Relaxed crystal structures

FeO (C2/c), relaxed in r2SCAN+U:
{"group": "C2/c", "cell": {"a": 10.231, "b": 3.098, "c": 5.301, "beta": 101.57}, "sites": [["Fe", "4c", 0.25, 0.25, 0], ["Fe", "4e", 0, 0.2435, 0.25], ["O", "8f", 0.1258, 0.2691, 0.6]]}

Fe2O3 (R-3c), relaxed in r2SCAN+U:
{"group": "R-3c", "cell": {"a": 5.048, "c": 13.785}, "sites": [["Fe", "12c", 0, 0, 0.355], ["O", "18e", 0.3055, 0, 0.25]]}

Ca2FeNbO6 (P21/c), relaxed in r2SCAN+U:
{"group": "P2_1/n", "cell": {"a": 5.425, "b": 5.569, "c": 7.741, "beta": 89.82}, "sites": [["Ca", "4e", 0.9884, 0.0495, 0.2486], ["Nb", "2b", 0.5, 0, 0], ["Fe", "2c", 0, 0.5, 0], ["O", "4e", 0.2993, 0.7084, 0.9518], ["O", "4e", 0.2061, 0.2025, 0.9544], ["O", "4e", 0.0895, 0.4728, 0.2521]]}

CaFeO4 (I41/a), relaxed in r2SCAN+U:
{"group": "I4_1/a", "origin": 2, "cell": {"a": 4.995, "c": 11.783}, "sites": [["Ca", "4b", 0, 0.25, 0.625], ["Fe", "4a", 0, 0.25, 0.125], ["O", "16f", 0.1233, 0.0032, 0.2011]]}
